Relaxed structures: amorphous Mg52Si38Ta10 oxynitride with 40% N

A learned potential made each cell by melting and quenching, and set its density. DFT then relaxed only the atoms.

A cell of the glass (Mg18N18O27Si13Ta4), relaxed in r2SCAN:
80
Lattice="9.9054 0 0 0 9.9054 0 0 0 9.9054" pbc="T T T"
N 6.941 1.453 0.164
O 3.879 5.948 0.261
O 1.426 6.321 0.255
O 9.003 3.198 0.412
Si 7.328 3.125 0.602
O 1.988 3.95 0.648
N 6.444 8.794 0.689
O 0.007 0.381 0.78
O 6.551 6.127 0.879
Ta 4.832 7.692 0.858
N 3.285 9.053 0.884
Ta 1.038 2.277 1.018
Mg 1.172 8.358 1.021
Si 2.595 5.402 1.235
O 9.148 7.584 1.15
Si 6.53 0.387 1.487
N 2.698 1.841 2.132
N 6.549 3.418 2.134
Si 3.497 0.27 2.246
N 5.085 0.906 2.242
Si 9.414 0.411 2.409
N 3.746 4.671 2.578
O 1.788 6.09 2.644
N 7.742 0.406 2.709
N 9.879 2.088 2.679
N 4.912 7.481 2.721
Ta 4.676 2.87 2.76
Mg 6.175 5.667 2.771
N 0.496 9.085 3.038
Mg 9.72 7.051 3.069
Mg 7.959 2.465 3.434
O 7.762 7.178 3.628
N 3.147 9.426 3.803
Mg 1.555 2.665 3.888
Si 2.888 5.559 3.879
Si 4.219 8.083 4.17
Mg 7.15 8.983 4.183
Si 1.472 9.559 4.35
O 6.82 5.03 4.648
N 4.595 2.738 4.684
O 9.513 5.703 4.716
N 2.273 4.336 4.945
Si 7.951 6.159 4.907
N 3.353 6.829 4.905
O 1.316 1.154 4.971
O 5.364 8.795 5.199
O 7.767 2.452 5.359
O 1.032 8.725 5.66
Si 3.541 3.578 5.838
Mg 6.184 3.589 5.811
O 7.964 9.665 5.9
Mg 4.463 0.703 6.044
Mg 0.961 5.38 6.132
O 7.802 6.959 6.287
Si 7.762 1.272 6.488
Mg 2.538 7.888 6.638
O 2.838 2.472 6.788
Mg 9.399 8.099 6.784
Mg 1.503 1.016 6.926
O 4.561 4.385 6.869
Mg 6.59 8.304 7.082
N 6.182 1.356 7.214
O 3.155 9.677 7.28
N 1.034 6.927 7.499
O 8.977 1.646 7.574
O 0.888 4.377 8.093
Mg 8.87 3.753 8.425
O 8.292 8.625 8.446
Mg 2.648 3.241 8.596
O 5.854 7.207 8.579
Si 5.935 2.124 8.724
Mg 5.394 5.309 8.691
Si 0.643 5.935 8.744
N 6.711 3.692 8.944
O 8.894 5.833 9.001
Mg 3.324 0.441 9.114
O 4.361 2.152 9.148
Mg 8.603 0.515 9.182
O 1.614 1.59 9.152
Ta 7.746 7.319 9.867

A cell of the glass (Mg18N17O26Si13Ta3), relaxed in r2SCAN:
77
Lattice="9.7699 0 0 0 9.7699 0 0 0 9.7699" pbc="T T T"
N 4.087 2.986 0.069
Mg 7.366 8.294 0.052
Mg 0.731 8.577 0.069
O 7.732 4.784 0.549
Si 3.054 1.784 0.601
N 6.742 0.461 0.723
Mg 3.874 6.904 0.772
Mg 5.839 3.905 0.869
Mg 2.718 4.327 0.93
Mg 4.825 9.538 0.868
N 1.559 2.487 0.983
Si 8.487 6.08 1.112
N 8.691 1.963 1.264
O 1.937 7.431 1.385
O 5.131 5.635 1.54
O 0.091 5.471 1.796
O 0.663 9.701 1.899
Si 0.486 1.604 1.952
N 7.607 7.193 2.034
O 3.739 1.007 2.093
Si 7.275 1.353 2.118
O 4.44 8.122 2.366
Si 1.286 6.359 2.469
N 6.052 2.514 2.626
O 2.432 5.28 2.809
Mg 2.445 8.831 2.902
Ta 5.847 6.82 2.963
Mg 8.903 8.567 2.989
Si 4.677 1.711 3.3
N 7.84 0.492 3.518
O 0.643 1.997 3.569
O 0.616 7.374 3.588
O 3.538 2.686 4.049
Mg 6.405 3.697 4.3
N 5.543 5.443 4.271
N 5.142 0.648 4.54
Mg 3.48 5.314 4.588
N 6.36 7.995 4.609
Si 6.681 9.637 4.613
O 2.9 7.315 4.719
Mg 8.898 1.785 4.88
Ta 2.141 1.855 5.149
N 1.876 9.756 5.117
Mg 4.409 8.372 5.373
O 7.693 3.059 5.584
Ta 1.27 7.77 5.714
O 0.789 3.05 5.952
O 0.338 5.924 6.028
Mg 6.375 6.305 5.988
O 7.321 0.382 6.156
O 9.329 8.589 6.183
Mg 5.238 1.303 6.497
Si 1.021 4.555 6.717
N 2.7 4.868 6.655
O 3.144 1.792 6.798
O 5.541 3.145 6.909
Si 7.156 3.427 7.129
N 4.662 6.746 7.06
O 7.351 5.038 7.17
Si 8.174 9.129 7.218
O 4.768 9.341 7.236
N 2.068 7.712 7.463
Si 3.133 6.267 7.629
N 7.143 7.852 7.66
Mg 2.868 9.732 7.676
Mg 3.851 3.493 7.846
Mg 8.772 6.135 7.848
Si 5.456 7.961 7.89
O 0.306 4.545 8.172
N 7.715 2.569 8.479
N 8.854 9.742 8.684
O 3.1 5.726 9.182
Si 7.968 1.232 9.462
O 5.202 8.002 9.5
O 2.979 0.308 9.599
Mg 9.208 3.561 9.648
O 9.069 7.044 9.65

A cell of the glass (Mg18N18O27Si13Ta4), relaxed in r2SCAN:
80
Lattice="9.9054 0 0 0 9.9054 0 0 0 9.9054" pbc="T T T"
Mg 5.845 1.747 0.078
N 4.56 5.167 0.134
N 0.166 9.636 0.506
Mg 2.692 4.545 0.562
Mg 2.473 8.282 0.768
Si 5.299 6.491 0.912
Si 8.801 0.748 1.037
O 9.288 2.427 1.097
N 0.934 6.813 1.16
Mg 7.595 4.278 1.53
O 4.156 7.47 1.57
O 4.953 1.817 1.837
Mg 4.602 9.652 1.886
O 6.292 5.922 2.13
Mg 0.02 8.501 2.23
N 1.806 4.442 2.466
Si 0.757 5.777 2.499
N 8.49 0.568 2.658
O 9.134 5.188 2.733
N 2.452 9.4 2.665
O 7.117 3.229 3.156
O 5.952 9.218 3.237
O 8.342 7.972 3.265
Mg 9.028 2.408 3.406
Ta 5.278 2.668 3.498
Si 7.561 9.382 3.51
Mg 4.829 6.131 3.598
Mg 7.772 6.224 3.687
N 4.259 4.219 3.778
N 1.187 6.974 3.781
Si 2.245 0.79 3.862
Si 2.452 8.156 3.875
N 1.043 1.956 4.114
Ta 2.342 3.613 4.089
N 3.594 1.708 4.317
O 3.853 7.63 4.447
O 6.268 6.457 4.98
O 1.952 9.364 5.026
Mg 5.566 8.565 5.173
N 7.547 9.71 5.207
O 5.937 2.082 5.337
Si 0.863 6.283 5.35
N 1.536 4.703 5.535
O 8.615 2.442 5.58
O 9.147 6.255 5.629
Si 7.339 1.382 5.764
Mg 0.488 1.518 6.234
Mg 4.25 1.674 6.389
O 1.675 7.256 6.421
Mg 8.498 8.261 6.428
Mg 8.678 4.333 6.478
Si 6.109 6.139 6.603
O 4.481 9.297 6.807
Ta 2.599 9.15 6.949
N 2.315 1.055 7.128
N 4.629 5.596 7.149
Mg 2.675 5.617 7.153
O 6.671 7.676 7.159
O 7.088 1.324 7.377
N 7.116 5.05 7.487
N 9.424 9.789 7.593
Si 8.368 1.029 8.34
O 9.35 2.454 8.345
O 4.537 2.613 8.267
Ta 5.428 4.311 8.56
Mg 5.647 8.897 8.621
Mg 7.622 6.636 8.715
N 9.479 7.271 8.696
O 1.902 8.657 8.724
O 1.857 5.551 8.887
Si 0.183 8.86 8.904
Mg 2.998 1.497 9.078
Si 0.507 6.146 9.546
O 4.377 0.103 9.745
O 1.728 2.887 9.736
Si 0.132 3.119 9.713
N 7.571 0.655 9.769
O 6.743 3.561 9.799
O 9.537 4.699 9.788
O 6.2 7.377 9.793

A cell of the glass (Mg18N17O26Si13Ta3), relaxed in r2SCAN:
77
Lattice="9.7699 0 0 0 9.7699 0 0 0 9.7699" pbc="T T T"
O 4.694 1.937 0.341
N 7.32 5.115 0.298
N 1.034 1.355 0.707
Mg 2.739 2.539 0.699
Si 7.806 6.699 0.701
O 6.595 7.913 0.763
N 3.834 8.489 1.398
O 8.424 2.566 1.506
Mg 0.671 5.413 1.533
N 3.078 5.57 1.613
Mg 1.876 9.489 1.753
Si 4.853 1.544 1.918
Si 0.163 2.16 1.941
N 8.972 6.875 1.91
Si 5.492 8.473 1.895
Mg 7.111 4.019 2.051
O 5.895 0.3 2.193
O 0.962 3.58 2.184
N 3.234 1.335 2.414
O 5.465 2.909 2.664
Ta 3.401 7.086 2.772
O 1.548 7.866 2.934
Mg 3.874 4.181 3.275
Si 9.747 7.279 3.336
N 0.602 1.216 3.389
N 5.417 7.572 3.363
Si 2.386 1.44 3.871
O 7.356 4.513 3.911
Mg 0.96 3.843 4.232
N 0.272 5.795 4.188
O 3.404 5.932 4.303
O 7.746 1.145 4.435
Si 9.232 0.498 4.546
Mg 6.251 2.564 4.534
N 2.691 2.953 4.532
N 9.169 8.472 4.479
Mg 6.512 9.259 4.686
Si 8.594 5.04 4.886
Mg 5.818 5.976 4.945
O 2.623 0.248 4.967
O 4.978 4.039 5.189
O 5.253 0.89 5.294
O 9.226 3.659 5.51
Mg 2.014 6.354 5.734
Si 3.56 3.538 5.865
N 7.885 6.115 5.948
O 0.003 0.817 6.046
Si 8.657 7.638 6.045
Mg 1.377 9.137 6.233
O 3.294 7.972 6.262
O 7.454 8.663 6.432
O 2.524 4.618 6.528
Ta 3.945 0.367 6.595
Mg 8.545 2.275 6.786
O 5.434 6.328 6.882
O 3.993 2.408 7.003
N 0.388 7.509 6.961
Si 4.377 7.394 7.433
N 2.265 0.483 7.806
O 6.961 3.301 7.808
Mg 6.996 5.39 7.769
N 4.966 9.027 7.821
Mg 1.413 4.122 8.025
O 0.081 2.743 8.29
Mg 7.064 8.935 8.349
O 8.463 0.53 8.541
Mg 5.06 3.054 8.552
Ta 0.552 0.809 8.725
Si 0.379 7.241 8.683
N 3.577 6.833 8.76
O 8.474 7.274 8.993
O 3.119 4.031 9.204
Mg 3.22 8.789 9.218
N 1.096 5.771 9.289
Mg 8.187 3.29 9.388
O 1.019 8.56 9.498
Si 2.852 5.645 9.636

A cell of the glass (Mg18N18O27Si13Ta4), relaxed in r2SCAN:
80
Lattice="9.9054 0 0 0 9.9054 0 0 0 9.9054" pbc="T T T"
Si 1.012 7.365 0.101
Mg 1.154 0.19 0.31
O 9.624 1.534 0.576
O 3.807 2.554 0.641
N 2.308 8.408 0.637
N 1.338 3.805 0.735
N 6.495 4.088 1.279
O 3.634 5.36 1.391
Mg 5.604 5.913 1.449
N 0.676 6.526 1.545
N 4.743 7.926 1.605
Mg 5.446 2.152 1.818
Si 0.585 4.863 1.906
Ta 2.898 7.124 2.006
O 7.599 8.938 2.098
Mg 8.663 0.767 2.188
Ta 2.777 3.344 2.356
Si 7.525 3.707 2.542
O 9.11 4.15 2.532
O 7.349 2.082 2.617
O 1.895 1.672 2.701
Ta 5.963 8.501 2.996
O 5.125 0.53 3.125
O 4.402 3.101 3.246
N 1.633 4.572 3.253
O 6.282 6.65 3.274
Mg 8.978 8.132 3.545
N 2.487 7.42 3.826
N 9.785 0.153 3.861
O 7.15 4.191 4.048
Si 1.321 1.043 4.134
Si 4.423 0.396 4.63
Mg 1.419 5.918 4.744
O 7.47 8.968 4.74
N 2.708 0.231 4.803
Mg 6.008 2.767 4.832
Mg 9.223 3.503 4.8
Mg 5.923 5.535 4.803
O 9.273 6.626 4.796
N 4.757 8.607 4.88
O 0.933 2.281 5.148
Si 3.025 8.411 5.087
Ta 8.621 0.425 5.662
O 4.863 4.167 5.704
O 5.146 1.286 5.753
N 7.918 2.145 5.769
Si 8.457 6.294 6.197
Mg 6.245 8.498 6.257
O 9.001 4.742 6.445
N 2.214 5.083 6.444
N 6.741 6.407 6.44
N 2.521 7.944 6.632
O 0.202 0.219 6.821
Si 3.725 4.301 6.831
Mg 1.602 1.725 7.059
O 9.06 7.27 7.342
O 7.399 9.783 7.278
Si 2.669 6.458 7.393
Mg 6.081 1.395 7.548
Mg 8.394 3.142 7.499
Mg 0.749 8.418 7.484
N 3.436 3.026 7.891
Mg 0.488 4.887 7.866
N 4.225 5.745 7.852
Si 5.819 6.38 7.914
O 0.424 2.826 8.153
O 5.769 7.96 8.383
O 6.658 3.071 8.486
Mg 7.988 8.43 8.581
N 1.609 6.36 8.754
O 2.309 0.897 8.871
O 4.889 0.762 9.026
Si 3.632 1.827 9.052
O 6.554 5.696 9.222
N 8.813 4.195 9.49
Mg 3.002 4.615 9.523
O 9.843 8.529 9.461
Si 7.153 4.168 9.615
Mg 4.304 8.833 9.621
Si 0.074 2.99 9.779

A cell of the glass (Mg18N17O26Si13Ta3), relaxed in r2SCAN:
77
Lattice="9.7699 0 0 0 9.7699 0 0 0 9.7699" pbc="T T T"
N 1.157 8.408 0.004
O 6.264 1.677 0.101
Si 7.363 5.992 0.422
O 7.287 4.366 0.543
Si 3.358 4.26 0.703
Mg 9.541 0.259 1.092
Mg 0.919 6.335 1.052
Mg 7.25 2.638 1.545
N 4.139 5.551 1.537
N 3.029 2.894 1.629
Mg 2.627 9.225 1.71
Ta 1.011 2.736 1.847
N 6.815 6.673 1.983
O 0.472 4.583 2.053
O 8.913 1.973 2.257
O 1.291 0.689 2.418
O 8.692 8.787 2.358
O 1.728 7.477 2.689
O 4.258 0.044 2.815
O 6.077 2.62 3.038
Ta 5.198 6.043 2.956
Si 7.715 7.723 3.027
Mg 4.144 2.059 3.135
Mg 0.474 8.959 3.641
Mg 9.555 4.975 3.862
O 6.497 8.524 3.891
N 4.116 7.337 4.036
Si 4.864 8.952 4.042
Si 2.37 6.986 4.137
O 0.948 3.023 4.173
O 8.58 6.923 4.175
Mg 9.135 1.865 4.307
O 5.596 4.748 4.278
Si 6.492 3.356 4.418
N 1.893 5.43 4.724
O 3.458 2.852 4.842
N 8.111 3.723 4.803
Si 2.098 3.752 5.087
N 1.776 8.054 5.307
N 9.378 0.117 5.374
O 6.124 2.215 5.522
N 4.572 9.686 5.543
Mg 7.891 8.205 5.844
Mg 2.902 1.382 6.321
Mg 0.856 6.425 6.323
Si 0.79 9.036 6.308
Si 5.563 0.981 6.407
Mg 4.158 7.741 6.386
Si 8.185 4.025 6.513
O 6.295 7.307 6.539
N 2.011 3.396 6.834
O 9.464 5.026 6.903
O 6.807 0.271 7.18
Mg 4.141 3.8 7.211
N 6.699 4.508 7.167
O 4.387 5.78 7.235
N 9.554 7.926 7.237
N 1.654 0.233 7.417
Mg 8.81 0.763 7.398
Si 6.025 6.002 7.421
O 4.565 1.769 7.472
N 8.718 2.753 7.57
Ta 0.622 3.576 8.179
O 3.346 7.949 8.159
Si 2.339 9.121 8.728
Mg 6.748 3.264 8.762
Si 9.443 7.993 8.955
Mg 3.882 6.35 9.108
O 6.131 6.456 9.074
Mg 6.644 9.741 9.107
O 4.353 3.798 9.228
O 8.53 9.426 9.217
Mg 4.262 1.829 9.617
O 2.179 5.132 9.611
N 0.751 2.496 9.733
O 3.336 0.163 9.761
N 8.856 6.613 9.758
